Relaxed structures from a DFT study of Sr in place of Hf at the 180° domain wall on (100) in polar orthorhombic (Pca21) Hf0.5Zr0.5O2

They can include metastable forms and reference structures, such as a clean host or a free molecule. Learned potentials proposed many of the starting structures, and made any amorphous part.

The defect with the wall at one place (Hf31O128SrZr32, charge -2), relaxed in r2SCAN+rVV10:
192
Lattice="5.0629 5.039 0 -5.0629 5.039 0 -0.0854 -0.0874 41.9046" pbc="T T T"
Hf -4.965 4.953 0.162
Hf 0.098 4.954 0.162
O -2.82 5.797 0.622
O 2.241 5.797 0.622
O -1.247 3.433 1.29
O -1.247 8.472 1.29
O 1.27 3.613 1.394
O 1.27 8.652 1.394
O -0.476 0.805 1.956
O -0.476 5.843 1.957
Zr -2.43 4.917 2.445
Zr 2.633 4.916 2.445
Hf 0.054 2.583 2.775
Hf 0.054 7.622 2.775
O -3.112 6.668 3.252
O 1.951 6.668 3.252
O -1.182 3.952 3.878
O 3.881 3.952 3.878
O -3.734 3.944 4.008
O 1.329 3.944 4.008
O -0.603 1.581 4.537
O -0.603 6.62 4.537
Zr -2.469 2.566 5.054
Zr -2.469 7.605 5.054
Hf 0.062 4.904 5.394
Hf 0.062 9.943 5.394
O -3.153 5.877 5.889
O 1.91 5.877 5.889
O -1.196 3.535 6.469
O -1.196 8.574 6.469
O 1.32 3.534 6.62
O 1.32 8.573 6.62
O -0.617 0.861 7.146
O -0.616 5.9 7.146
Zr -2.475 4.912 7.678
Zr 2.588 4.912 7.678
Hf 0.053 2.571 8.012
Hf 0.053 7.61 8.012
O -3.164 6.637 8.503
O 1.899 6.637 8.503
O -1.203 3.937 9.076
O 3.86 3.937 9.076
O -3.751 3.941 9.227
O 1.312 3.941 9.227
O -0.621 1.571 9.758
O -0.621 6.61 9.759
Zr -2.484 2.559 10.3
Zr -2.484 7.598 10.3
Hf 0.05 4.9 10.633
Hf 0.05 9.939 10.633
O -3.162 5.865 11.109
O 1.901 5.865 11.109
O -1.208 3.531 11.685
O -1.208 8.57 11.685
O 1.306 3.524 11.829
O 1.305 8.563 11.828
O -0.612 0.848 12.385
O -0.612 5.887 12.385
Zr -2.486 4.901 12.92
Zr 2.577 4.9 12.92
Hf 0.052 2.564 13.252
Hf 0.052 7.604 13.252
O -3.135 6.66 13.697
O 1.928 6.66 13.697
O -1.221 3.91 14.296
O 3.842 3.91 14.296
O -3.769 3.956 14.409
O 1.294 3.955 14.41
O -0.524 1.606 15.046
O -0.524 6.645 15.046
Zr -2.5 2.547 15.533
Zr -2.5 7.587 15.533
Hf 0.08 4.878 15.852
Hf 0.08 9.917 15.852
O -2.878 5.728 16.199
O 2.184 5.728 16.199
O 1.199 3.324 16.97
O -1.316 3.661 16.951
O 1.198 8.362 16.967
O -1.316 8.699 16.951
O 0.179 0.726 17.68
O 0.18 5.762 17.682
Zr -2.704 4.902 18.142
Zr 2.358 4.902 18.143
Hf -0.154 2.564 18.462
Hf -0.154 7.602 18.462
O -2.121 6.704 18.814
O 2.941 6.705 18.811
O -3.951 3.979 19.514
O 1.113 3.98 19.523
O -1.404 3.924 19.624
O 3.658 3.924 19.619
O 0.482 1.609 20.173
O 0.482 6.645 20.175
Zr 2.37 2.58 20.747
Zr 2.37 7.619 20.745
Hf -0.154 4.912 21.079
Hf 4.907 4.913 21.073
O -2.017 5.872 21.476
O 3.041 5.868 21.473
O 1.102 3.532 22.115
O 1.101 8.575 22.087
O -1.411 3.55 22.25
O -1.413 8.582 22.237
O 0.516 0.883 22.752
O 0.519 5.908 22.762
Zr -2.692 4.912 23.364
Zr 2.38 4.913 23.366
Hf -0.153 2.574 23.711
Hf -0.156 7.601 23.701
O -1.998 6.634 24.131
O 3.067 6.644 24.108
O -3.974 3.947 24.657
O 1.104 3.962 24.737
O 3.653 3.959 24.831
O -1.425 3.938 24.88
O 0.552 1.56 25.369
O 0.505 6.616 25.399
Zr -2.705 2.603 25.987
Zr 2.405 2.576 25.999
Hf 4.873 4.948 26.306
Hf -0.144 4.869 26.364
O 3.11 5.996 26.773
O -1.922 5.949 26.863
O 1.161 8.722 27.229
O 1.067 3.362 27.366
O 3.546 3.671 27.38
O -1.416 3.568 27.557
O 0.689 5.716 27.946
O 0.386 0.802 28.12
Zr -2.772 4.901 28.649
Zr 2.395 4.908 28.612
Sr -0.198 7.551 28.912
Hf -0.172 2.569 28.974
O 2.994 6.685 29.448
O -2.38 6.646 29.505
O 1.067 3.947 30.018
O -1.411 3.99 30.18
O -3.91 4.098 30.209
O 3.538 4.031 30.313
O 0.328 1.669 30.832
O 0.624 6.552 30.914
Zr -2.697 2.584 31.248
Zr 2.311 2.585 31.247
Hf -0.165 4.905 31.601
Hf 4.88 4.906 31.611
O -1.998 5.909 32.141
O 3.053 5.934 32.216
O 1.09 3.566 32.706
O 1.096 8.571 32.756
O -1.426 3.544 32.867
O -1.427 8.584 32.888
O 0.538 0.883 33.415
O 0.472 5.873 33.482
Zr -2.684 4.933 33.87
Zr 2.367 4.942 33.884
Hf -0.16 2.588 34.221
Hf -0.155 7.628 34.226
O -2.011 6.652 34.787
O 3.072 6.651 34.801
O 1.102 3.933 35.343
O -3.955 3.954 35.351
O -1.412 3.973 35.483
O 3.649 3.969 35.494
O 0.51 1.593 36.047
O 0.521 6.639 36.062
Zr -2.679 2.582 36.508
Zr 2.381 2.573 36.502
Hf -0.14 4.911 36.845
Hf 4.921 4.909 36.849
O -1.995 5.882 37.397
O 3.067 5.887 37.402
O 1.114 3.559 37.964
O 1.115 8.597 37.971
O -1.406 3.522 38.08
O -1.408 8.56 38.082
O 0.497 0.846 38.688
O 0.492 5.881 38.692
Zr -2.65 4.917 39.122
Zr 2.412 4.917 39.121
Hf -0.161 2.586 39.462
Hf -0.161 7.625 39.463
O -2.115 6.714 39.971
O 2.949 6.714 39.973
O -3.87 3.869 40.581
O 1.192 3.869 40.58
O -1.329 4.075 40.677
O 3.734 4.075 40.678
O 0.192 1.679 41.316
O 0.19 6.719 41.318
Zr -2.661 2.538 41.741
Zr 2.402 2.538 41.741

The defect with the wall at one place (Hf31O128SrZr32, charge -2), relaxed in r2SCAN+rVV10:
192
Lattice="5.0629 5.039 0 -5.0629 5.039 0 -0.0854 -0.0874 41.9046" pbc="T T T"
Hf 0.097 4.927 0.143
Hf 0.097 9.966 0.143
O -2.85 5.773 0.533
O 2.212 5.774 0.533
O -1.235 3.429 1.208
O -1.235 8.467 1.205
O 1.28 3.588 1.313
O 1.28 8.626 1.312
O -0.492 0.803 1.864
O -0.492 5.84 1.866
Zr -2.433 4.901 2.43
Zr 2.629 4.901 2.43
Hf 0.06 2.564 2.757
Hf 0.06 7.601 2.757
O -3.112 6.655 3.157
O 1.951 6.654 3.16
O -1.177 3.944 3.804
O 3.886 3.943 3.795
O -3.729 3.923 3.925
O 1.333 3.923 3.93
O -0.603 1.559 4.441
O -0.603 6.596 4.443
Zr -2.462 2.559 5.045
Zr -2.462 7.597 5.043
Hf 0.072 4.895 5.38
Hf 0.074 9.936 5.374
O -3.14 5.861 5.795
O 1.917 5.866 5.798
O -1.184 3.517 6.405
O -1.183 8.56 6.377
O 1.331 8.565 6.54
O 1.329 3.533 6.553
O -0.608 0.874 7.046
O -0.611 5.899 7.055
Zr -2.464 4.898 7.668
Zr 2.608 4.898 7.666
Hf 0.07 2.557 8.012
Hf 0.074 7.584 8
O -3.155 6.625 8.416
O 1.911 6.615 8.439
O -1.183 3.945 9.033
O 3.894 3.931 8.954
O -3.733 3.943 9.134
O 1.346 3.922 9.183
O -0.64 1.542 9.666
O -0.592 6.597 9.694
Zr -2.487 2.563 10.3
Zr -2.438 7.625 10.289
Hf -4.955 4.935 10.607
Hf 0.063 4.855 10.664
O -3.199 5.987 11.078
O 1.837 5.939 11.167
O -1.242 8.71 11.529
O -1.146 3.35 11.664
O -3.626 3.66 11.683
O 1.336 3.559 11.861
O -0.776 5.709 12.241
O -0.472 0.793 12.418
Zr -2.476 4.897 12.914
Zr 2.692 4.89 12.951
Sr 0.118 7.538 13.212
Hf 0.093 2.556 13.274
O 2.298 6.633 13.808
O -3.077 6.673 13.751
O -1.146 3.936 14.316
O 1.332 3.979 14.483
O 3.832 4.087 14.509
O -3.618 4.021 14.616
O -0.41 1.658 15.131
O -0.708 6.54 15.212
Zr -2.389 2.575 15.548
Zr -2.446 7.614 15.55
Hf -4.96 4.897 15.912
Hf 0.085 4.896 15.902
O 1.915 5.902 16.443
O -3.136 5.927 16.519
O -1.17 3.558 17.006
O -1.176 8.562 17.055
O 1.347 3.537 17.171
O 1.348 8.578 17.193
O -0.621 0.876 17.712
O -0.555 5.867 17.779
Zr -2.446 4.936 18.186
Zr 2.604 4.926 18.172
Hf 0.078 2.58 18.521
Hf 0.073 7.62 18.527
O -3.157 6.642 19.105
O 1.926 6.642 19.09
O -1.182 3.927 19.642
O 3.875 3.949 19.651
O -3.729 3.959 19.802
O 1.332 3.963 19.791
O -0.597 1.585 20.337
O -0.608 6.631 20.353
Zr -2.463 2.565 20.806
Zr -2.467 7.614 20.812
Hf -5.001 4.906 21.149
Hf 0.06 4.908 21.145
O -3.155 5.888 21.707
O 1.906 5.883 21.702
O -1.195 3.551 22.26
O -1.196 8.59 22.267
O 1.32 3.531 22.406
O 1.321 8.568 22.41
O -0.614 0.867 22.958
O -0.608 5.901 22.962
Zr -2.477 4.923 23.43
Zr 2.584 4.923 23.432
Hf 0.052 2.584 23.772
Hf 0.053 7.623 23.773
O -3.16 6.651 24.311
O 1.905 6.651 24.311
O -1.206 3.94 24.876
O 3.857 3.942 24.877
O -3.754 3.963 25.012
O 1.309 3.963 25.01
O -0.608 1.595 25.588
O -0.608 6.634 25.589
Zr -2.486 2.572 26.054
Zr 2.577 2.572 26.053
Hf -5.015 4.904 26.392
Hf 0.048 4.904 26.392
O -3.139 5.855 26.897
O 1.924 5.855 26.897
O -1.223 3.566 27.492
O -1.223 8.605 27.493
O 1.291 3.51 27.592
O 1.291 8.549 27.593
O -0.529 0.821 28.248
O -0.529 5.86 28.249
Zr -2.503 4.926 28.666
Zr 2.559 4.926 28.666
Hf 0.066 2.595 28.994
Hf 0.066 7.634 28.994
O -2.88 6.784 29.395
O 2.182 6.783 29.395
O -1.32 3.817 30.148
O 3.743 3.817 30.148
O -3.866 4.152 30.153
O 1.197 4.152 30.153
O 0.178 1.719 30.876
O 0.177 6.758 30.876
Zr -2.717 2.578 31.278
Zr 2.346 2.578 31.278
Hf -0.158 4.913 31.6
Hf 4.905 4.913 31.6
O -2.129 5.816 32.014
O 2.934 5.817 32.015
O 1.11 3.502 32.702
O 1.11 8.541 32.702
O -1.407 3.549 32.813
O -1.407 8.588 32.813
O 0.473 0.823 33.376
O 0.473 5.861 33.376
Zr -2.693 4.901 33.878
Zr 2.369 4.901 33.878
Hf -0.155 2.568 34.212
Hf -0.155 7.607 34.212
O -2.023 6.646 34.674
O 3.04 6.646 34.674
O -3.958 3.936 35.285
O 1.105 3.936 35.285
O -1.411 3.937 35.421
O 3.652 3.937 35.42
O 0.508 1.576 35.967
O 0.508 6.614 35.967
Zr -2.683 2.559 36.494
Zr 2.38 2.559 36.494
Hf -0.146 4.895 36.834
Hf 4.917 4.895 36.834
O -2.008 5.858 37.299
O 3.055 5.858 37.3
O 1.114 3.532 37.889
O 1.114 8.571 37.888
O -1.408 3.511 38.008
O -1.408 8.55 38.007
O 0.483 0.826 38.602
O 0.483 5.866 38.602
Zr -2.653 4.895 39.112
Zr 2.41 4.895 39.112
Hf -0.173 2.564 39.442
Hf -0.174 7.603 39.442
O -2.14 6.706 39.875
O 2.923 6.706 39.875
O -3.867 3.837 40.502
O 1.196 3.837 40.502
O -1.323 4.063 40.594
O 3.741 4.063 40.593
O 0.143 1.65 41.235
O 0.141 6.689 41.235
Zr -2.653 2.512 41.729
Zr 2.409 2.511 41.729

The defect with the wall at one place (Hf31O128SrZr32, charge -2), relaxed in r2SCAN+rVV10:
192
Lattice="5.0629 5.039 0 -5.0629 5.039 0 -0.0854 -0.0874 41.9046" pbc="T T T"
Hf -4.959 4.946 0.157
Hf 0.104 4.946 0.157
O -2.825 5.788 0.593
O 2.238 5.788 0.593
O -1.239 3.431 1.262
O -1.239 8.47 1.262
O 1.277 3.605 1.367
O 1.277 8.644 1.368
O -0.477 0.803 1.926
O -0.477 5.842 1.926
Zr -2.427 4.912 2.44
Zr 2.635 4.912 2.44
Hf 0.059 2.577 2.769
Hf 0.059 7.616 2.769
O -3.109 6.664 3.22
O 1.954 6.664 3.22
O -1.178 3.949 3.851
O 3.885 3.949 3.851
O -3.73 3.936 3.981
O 1.333 3.936 3.981
O -0.601 1.574 4.505
O -0.601 6.613 4.505
Zr -2.466 2.562 5.051
Zr -2.466 7.601 5.051
Hf 0.067 4.901 5.388
Hf 0.066 9.94 5.387
O -3.149 5.872 5.856
O 1.914 5.872 5.856
O -1.192 3.528 6.443
O -1.192 8.567 6.443
O 1.323 3.533 6.593
O 1.323 8.572 6.593
O -0.614 0.86 7.114
O -0.614 5.898 7.114
Zr -2.472 4.906 7.675
Zr 2.591 4.906 7.675
Hf 0.057 2.565 8.007
Hf 0.057 7.604 8.007
O -3.159 6.634 8.471
O 1.904 6.634 8.471
O -1.2 3.934 9.051
O 3.863 3.934 9.051
O -3.747 3.933 9.201
O 1.315 3.933 9.202
O -0.617 1.563 9.727
O -0.618 6.603 9.727
Zr -2.481 2.557 10.297
Zr -2.481 7.595 10.297
Hf 0.055 4.898 10.629
Hf 0.055 9.936 10.629
O -3.157 5.86 11.079
O 1.907 5.86 11.079
O -1.204 3.525 11.661
O -1.205 8.564 11.66
O 1.309 3.525 11.806
O 1.308 8.561 11.804
O -0.609 0.847 12.354
O -0.607 5.886 12.355
Zr -2.483 4.896 12.919
Zr 2.58 4.896 12.919
Hf 0.057 2.557 13.25
Hf 0.056 7.597 13.25
O -3.126 6.659 13.668
O 1.933 6.658 13.668
O -1.217 3.908 14.274
O 3.844 3.906 14.272
O 1.296 3.949 14.393
O -3.767 3.953 14.385
O -0.517 1.599 15.014
O -0.518 6.636 15.021
Zr -2.495 2.545 15.531
Zr -2.498 7.585 15.535
Hf 0.09 4.875 15.853
Hf 0.081 9.91 15.851
O -2.875 5.728 16.177
O 2.192 5.722 16.171
O -1.311 3.66 16.934
O 1.198 8.359 16.934
O -1.314 8.69 16.927
O 1.201 3.323 16.964
O 0.171 0.744 17.647
O 0.195 5.761 17.667
Zr -2.704 4.899 18.137
Zr 2.36 4.907 18.145
Hf -0.157 2.568 18.474
Hf -0.152 7.596 18.468
O -2.109 6.69 18.812
O 2.938 6.713 18.785
O -3.968 3.982 19.453
O 1.113 3.992 19.534
O -1.418 3.928 19.622
O 3.658 3.947 19.573
O 0.505 1.599 20.156
O 0.457 6.657 20.192
Zr 2.347 7.655 20.743
Zr 2.391 2.585 20.751
Hf -0.149 4.872 21.12
Hf 4.87 4.946 21.06
O 3.077 5.98 21.49
O -1.954 5.935 21.588
O 1.158 8.722 22.001
O 1.071 3.365 22.137
O 3.544 3.672 22.128
O -1.418 3.566 22.304
O 0.665 5.707 22.716
O 0.366 0.801 22.875
Zr -2.779 4.902 23.403
Zr 2.383 4.906 23.361
Hf -0.178 2.57 23.727
Sr -0.204 7.556 23.667
O -2.393 6.652 24.249
O 2.981 6.689 24.192
O 1.061 3.95 24.777
O -1.419 3.993 24.93
O -3.917 4.103 24.963
O 3.529 4.034 25.065
O 0.319 1.671 25.584
O 0.615 6.556 25.668
Zr -2.705 2.585 25.998
Zr 2.302 2.588 25.998
Hf -0.172 4.907 26.352
Hf 4.872 4.908 26.363
O -2.006 5.911 26.891
O 3.045 5.937 26.968
O 1.082 3.566 27.458
O 1.088 8.571 27.506
O -1.435 3.546 27.62
O -1.437 8.588 27.642
O 0.531 0.884 28.163
O 0.465 5.874 28.23
Zr -2.693 4.934 28.621
Zr 2.357 4.944 28.637
Hf -0.167 2.588 28.971
Hf -0.162 7.628 28.976
O -2.015 6.649 29.54
O 3.068 6.649 29.554
O 1.093 3.934 30.093
O -3.964 3.956 30.101
O -1.421 3.969 30.242
O 3.639 3.965 30.253
O 0.508 1.591 30.786
O 0.519 6.637 30.802
Zr -2.686 2.58 31.262
Zr 2.373 2.571 31.256
Hf -0.149 4.915 31.594
Hf 4.912 4.912 31.598
O -1.994 5.89 32.154
O 3.067 5.895 32.159
O 1.104 3.556 32.709
O 1.105 8.594 32.716
O -1.411 3.537 32.859
O -1.413 8.574 32.862
O 0.528 0.874 33.403
O 0.522 5.908 33.407
Zr -2.675 4.927 33.882
Zr 2.386 4.927 33.881
Hf -0.142 2.587 34.221
Hf -0.143 7.626 34.222
O -1.988 6.649 34.766
O 3.076 6.649 34.766
O -3.948 3.944 35.326
O 1.115 3.943 35.325
O -1.402 3.964 35.469
O 3.661 3.964 35.47
O 0.529 1.588 36.023
O 0.53 6.627 36.024
Zr -2.669 2.572 36.503
Zr 2.393 2.572 36.503
Hf -0.132 4.908 36.845
Hf 4.931 4.908 36.846
O -1.986 5.879 37.372
O 3.077 5.879 37.372
O 1.123 3.552 37.941
O 1.123 8.591 37.941
O -1.398 3.52 38.058
O -1.398 8.559 38.059
O 0.503 0.841 38.661
O 0.502 5.88 38.662
Zr -2.643 4.91 39.12
Zr 2.42 4.91 39.12
Hf -0.157 2.58 39.457
Hf -0.157 7.619 39.457
O -2.113 6.712 39.942
O 2.95 6.712 39.943
O -3.862 3.859 40.554
O 1.2 3.859 40.554
O -1.32 4.071 40.651
O 3.743 4.071 40.651
O 0.186 1.671 41.29
O 0.186 6.71 41.29
Zr -2.654 2.529 41.738
Zr 2.409 2.529 41.737

The defect with the wall at one place (Hf31O128SrZr32, charge -2), relaxed in r2SCAN+rVV10:
192
Lattice="5.0629 5.039 0 -5.0629 5.039 0 -0.0854 -0.0874 41.9046" pbc="T T T"
Hf -4.96 4.947 0.157
Hf 0.103 4.947 0.157
O -2.823 5.791 0.592
O 2.239 5.792 0.592
O -1.238 3.437 1.262
O -1.238 8.476 1.262
O 1.279 3.61 1.367
O 1.279 8.648 1.367
O -0.476 0.809 1.926
O -0.476 5.848 1.926
Zr -2.427 4.919 2.44
Zr 2.636 4.919 2.439
Hf 0.06 2.583 2.768
Hf 0.06 7.622 2.768
O -3.108 6.672 3.219
O 1.954 6.671 3.219
O -1.177 3.958 3.85
O 3.886 3.958 3.85
O -3.73 3.945 3.979
O 1.333 3.945 3.979
O -0.602 1.584 4.503
O -0.602 6.623 4.503
Zr -2.465 2.574 5.049
Zr -2.465 7.613 5.049
Hf 0.067 4.911 5.386
Hf 0.067 9.95 5.386
O -3.15 5.885 5.855
O 1.913 5.884 5.855
O -1.192 3.541 6.441
O -1.192 8.58 6.441
O 1.324 3.547 6.593
O 1.324 8.586 6.592
O -0.614 0.874 7.11
O -0.614 5.913 7.11
Zr -2.472 4.922 7.673
Zr 2.591 4.922 7.673
Hf 0.057 2.58 8.005
Hf 0.057 7.619 8.004
O -3.161 6.649 8.47
O 1.901 6.648 8.47
O -1.199 3.952 9.048
O 3.864 3.952 9.049
O -3.747 3.949 9.202
O 1.316 3.948 9.203
O -0.624 1.58 9.719
O -0.624 6.619 9.719
Zr -2.48 2.576 10.296
Zr 2.582 2.576 10.296
Hf 0.052 4.918 10.627
Hf 0.052 9.957 10.626
O -3.167 5.887 11.081
O 1.898 5.886 11.08
O -1.205 3.546 11.659
O -1.205 8.586 11.66
O 1.31 3.55 11.814
O 1.309 8.587 11.811
O -0.625 0.88 12.334
O -0.624 5.92 12.334
Zr -2.487 4.922 12.919
Zr 2.577 4.923 12.919
Hf 0.05 7.622 13.249
Hf 0.052 2.58 13.251
O -3.158 6.66 13.688
O 1.899 6.659 13.686
O -1.208 3.955 14.271
O 3.854 3.954 14.272
O -3.761 3.959 14.413
O 1.306 3.951 14.422
O -0.61 1.589 14.96
O -0.613 6.629 14.964
Zr -2.487 2.584 15.54
Zr 2.58 2.585 15.544
Hf 0.057 4.923 15.871
Hf 0.049 9.959 15.875
O -3.136 5.862 16.282
O 1.941 5.854 16.271
O -1.218 3.568 16.885
O -1.221 8.612 16.884
O 1.296 3.531 17.016
O 1.287 8.557 16.989
O -0.532 0.862 17.63
O -0.504 5.871 17.629
Zr -2.496 4.922 18.14
Zr 2.556 4.943 18.161
Hf 0.106 2.603 18.485
Hf 0.074 7.639 18.488
O -2.836 6.786 18.79
O 2.139 6.788 18.799
O -1.317 3.805 19.549
O 3.755 3.861 19.523
O -3.873 4.171 19.519
O 1.207 4.154 19.601
O 0.222 1.71 20.282
O 0.119 6.755 20.312
Zr -2.702 2.619 20.76
Zr 2.392 2.564 20.776
Hf -0.151 4.874 21.124
Hf 4.884 4.934 21.078
O 2.957 5.909 21.442
O -2.088 5.838 21.536
O 1.169 8.673 22.032
O 3.562 3.659 22.12
O 1.109 3.331 22.175
O -1.397 3.537 22.286
O 0.591 5.636 22.774
O 0.328 0.756 22.902
Zr -2.776 4.868 23.411
Zr 2.369 4.877 23.36
Hf -0.172 2.547 23.732
Sr -0.2 7.543 23.677
O -2.406 6.636 24.233
O 2.958 6.677 24.173
O 1.062 3.926 24.798
O -1.418 3.968 24.926
O -3.916 4.083 24.977
O 3.526 4.015 25.063
O 0.31 1.65 25.591
O 0.609 6.538 25.68
Zr 2.301 2.565 25.999
Zr 2.356 7.599 25.999
Hf -0.171 4.882 26.356
Hf 4.87 4.885 26.368
O -2.011 5.886 26.887
O 3.039 5.912 26.967
O 1.085 3.541 27.465
O 1.09 8.547 27.513
O -1.434 3.525 27.62
O -1.436 8.566 27.643
O 0.527 0.861 28.167
O 0.462 5.85 28.235
Zr -2.693 4.914 28.622
Zr 2.356 4.923 28.64
Hf -0.167 2.569 28.975
Hf -0.161 7.608 28.979
O -2.018 6.632 29.541
O 3.064 6.632 29.555
O -3.964 3.94 30.105
O 1.093 3.918 30.098
O -1.421 3.952 30.243
O 3.64 3.948 30.254
O 0.507 1.576 30.79
O 0.518 6.622 30.805
Zr -2.686 2.565 31.264
Zr 2.373 2.555 31.258
Hf -0.149 4.898 31.597
Hf 4.912 4.896 31.601
O -1.995 5.875 32.155
O 3.066 5.88 32.16
O 1.105 3.542 32.713
O 1.106 8.581 32.72
O -1.411 3.524 32.861
O -1.412 8.561 32.864
O 0.527 0.861 33.406
O 0.521 5.895 33.41
Zr -2.675 4.916 33.884
Zr 2.386 4.916 33.883
Hf -0.142 2.576 34.224
Hf -0.142 7.614 34.224
O -1.989 6.639 34.767
O 3.075 6.639 34.767
O -3.948 3.936 35.329
O 1.114 3.934 35.328
O -1.401 3.955 35.47
O 3.662 3.955 35.471
O 0.53 1.581 36.025
O 0.53 6.62 36.026
Zr -2.669 2.566 36.504
Zr 2.393 2.566 36.505
Hf -0.132 4.901 36.847
Hf -0.132 9.94 36.847
O -1.986 5.873 37.373
O 3.077 5.873 37.373
O 1.124 3.547 37.943
O 1.124 8.586 37.943
O -1.398 3.516 38.059
O -1.398 8.555 38.06
O 0.502 0.837 38.663
O 0.502 5.876 38.663
Zr -2.643 4.908 39.121
Zr 2.42 4.908 39.121
Hf -0.157 2.577 39.458
Hf -0.157 7.616 39.458
O -2.114 6.711 39.943
O 2.949 6.711 39.943
O -3.863 3.859 40.555
O 1.2 3.859 40.555
O -1.32 4.071 40.651
O 3.743 4.071 40.651
O 0.184 1.672 41.291
O 0.184 6.711 41.291
Zr -2.652 2.533 41.737
Zr 2.411 2.532 41.737

The defect with the wall at one place (Hf31O128SrZr32, charge -2), relaxed in r2SCAN+rVV10:
192
Lattice="5.0629 5.039 0 -5.0629 5.039 0 -0.0854 -0.0874 41.9046" pbc="T T T"
Hf -4.961 4.941 0.156
Hf 0.102 4.941 0.156
O -2.824 5.787 0.592
O 2.24 5.787 0.592
O -1.24 3.434 1.263
O -1.24 8.473 1.263
O 1.277 3.606 1.368
O 1.277 8.644 1.368
O -0.477 0.806 1.927
O -0.477 5.845 1.927
Zr -2.431 4.918 2.44
Zr 2.632 4.918 2.44
Hf 0.056 2.582 2.769
Hf 0.056 7.62 2.769
O -3.112 6.671 3.222
O 1.95 6.671 3.222
O -1.183 3.958 3.852
O 3.88 3.958 3.852
O -3.736 3.946 3.982
O 1.327 3.945 3.982
O -0.609 1.585 4.505
O -0.608 6.624 4.506
Zr -2.471 2.576 5.051
Zr -2.471 7.615 5.051
Hf 0.059 4.913 5.388
Hf 0.059 9.953 5.388
O -3.16 5.889 5.858
O 1.903 5.889 5.858
O -1.202 3.547 6.445
O -1.202 8.586 6.445
O 1.315 3.551 6.598
O 1.315 8.59 6.597
O -0.625 0.88 7.113
O -0.625 5.919 7.113
Zr -2.483 4.93 7.676
Zr 2.579 4.93 7.676
Hf 0.044 2.587 8.008
Hf 0.044 7.626 8.007
O -3.176 6.655 8.476
O 1.887 6.655 8.476
O -1.213 3.961 9.053
O 3.85 3.96 9.052
O -3.761 3.957 9.209
O 1.301 3.957 9.21
O -0.642 1.589 9.722
O -0.642 6.628 9.722
Zr -2.496 2.587 10.3
Zr 2.567 2.586 10.301
Hf 0.034 4.929 10.63
Hf 0.034 9.967 10.63
O -3.188 5.901 11.089
O 1.875 5.9 11.086
O -1.225 3.561 11.666
O -1.224 8.599 11.664
O 1.292 3.564 11.822
O 1.29 8.602 11.821
O -0.651 0.897 12.331
O -0.649 5.935 12.334
Zr -2.509 4.939 12.925
Zr 2.556 4.94 12.923
Hf 0.025 2.597 13.251
Hf 0.025 7.634 13.256
O -3.195 6.669 13.7
O 1.871 6.671 13.696
O -1.233 3.971 14.28
O 3.83 3.971 14.275
O -3.78 3.971 14.43
O 1.277 3.969 14.433
O -0.656 1.599 14.945
O -0.655 6.633 14.955
Zr -2.512 2.595 15.546
Zr 2.547 2.606 15.546
Hf 0.019 4.934 15.882
Hf 0.019 9.988 15.881
O -3.186 5.912 16.321
O 1.866 5.893 16.296
O -1.24 3.571 16.899
O -1.242 8.615 16.881
O 1.27 3.55 17.045
O 1.278 8.607 17.016
O -0.627 0.9 17.577
O -0.638 5.936 17.601
Zr -2.523 4.94 18.159
Zr 2.525 4.938 18.169
Hf 0.019 2.609 18.542
Hf 0.048 7.649 18.475
O 1.947 6.732 18.851
O -3.154 6.69 18.985
O 3.785 3.934 19.477
O -1.278 3.95 19.517
O 1.225 4.04 19.639
O -3.821 4.068 19.584
O -0.591 1.594 20.237
O -0.345 6.811 20.297
Zr -2.583 2.579 20.758
Zr 2.603 2.613 20.784
Hf 0.003 9.927 21.096
Hf -0.064 4.934 21.163
O 1.944 5.867 21.527
O -2.231 5.805 21.556
O 3.624 3.917 22.103
O 1.276 8.617 22.081
O 1.224 3.259 22.178
O -1.317 3.422 22.203
O 0.374 0.783 22.845
O 0.085 5.339 23.103
Zr -2.628 4.85 23.413
Zr 2.204 4.899 23.428
Sr -0.18 7.567 23.644
Hf -0.122 2.536 23.714
O 2.943 6.654 24.115
O -2.381 6.633 24.251
O 1.089 3.869 24.869
O -1.393 3.888 24.951
O 3.541 4.002 25.039
O -3.874 4.079 24.954
O 0.32 1.613 25.572
O 0.628 6.511 25.648
Zr 2.338 2.538 26.01
Zr 2.367 7.576 25.996
Hf -0.169 9.898 26.335
Hf -0.156 4.86 26.362
O -1.989 5.848 26.888
O 3.048 5.881 26.951
O 1.1 3.511 27.476
O 1.108 8.518 27.5
O -1.419 3.497 27.625
O -1.416 8.536 27.63
O 0.541 0.833 28.157
O 0.482 5.83 28.223
Zr -2.682 4.885 28.62
Zr 2.377 4.897 28.629
Hf -0.148 2.541 28.969
Hf -0.145 7.584 28.972
O -2.003 6.608 29.534
O 3.078 6.606 29.551
O -3.951 3.914 30.098
O 1.108 3.899 30.096
O -1.408 3.928 30.242
O 3.655 3.925 30.245
O 0.524 1.551 30.784
O 0.53 6.599 30.799
Zr -2.674 2.542 31.257
Zr 2.386 2.536 31.251
Hf -0.137 4.876 31.591
Hf -0.139 9.913 31.596
O -1.983 5.856 32.151
O 3.08 5.859 32.156
O 1.117 3.522 32.709
O 1.117 8.562 32.714
O -1.4 3.504 32.858
O -1.401 8.541 32.859
O 0.536 0.842 33.402
O 0.533 5.877 33.405
Zr -2.665 4.899 33.878
Zr 2.396 4.898 33.878
Hf -0.132 2.558 34.219
Hf -0.133 7.596 34.219
O -1.981 6.623 34.765
O 3.083 6.622 34.765
O -3.941 3.921 35.324
O 1.122 3.919 35.324
O -1.393 3.94 35.467
O 3.669 3.939 35.467
O 0.537 1.566 36.023
O 0.537 6.605 36.023
Zr -2.663 2.553 36.5
Zr 2.4 2.553 36.501
Hf -0.127 4.887 36.843
Hf -0.127 9.926 36.843
O -1.98 5.861 37.371
O 3.083 5.861 37.371
O 1.128 3.536 37.941
O 1.128 8.575 37.941
O -1.394 3.505 38.058
O -1.394 8.544 38.058
O 0.505 0.827 38.661
O 0.504 5.866 38.661
Zr -2.639 4.899 39.118
Zr 2.423 4.9 39.118
Hf -0.154 2.568 39.455
Hf -0.154 7.606 39.455
O -2.113 6.703 39.943
O 2.949 6.703 39.943
O -3.862 3.854 40.555
O 1.2 3.853 40.555
O -1.319 4.063 40.65
O 3.744 4.063 40.65
O 0.184 1.666 41.291
O 0.185 6.705 41.291
Zr -2.652 2.528 41.736
Zr 2.41 2.528 41.736
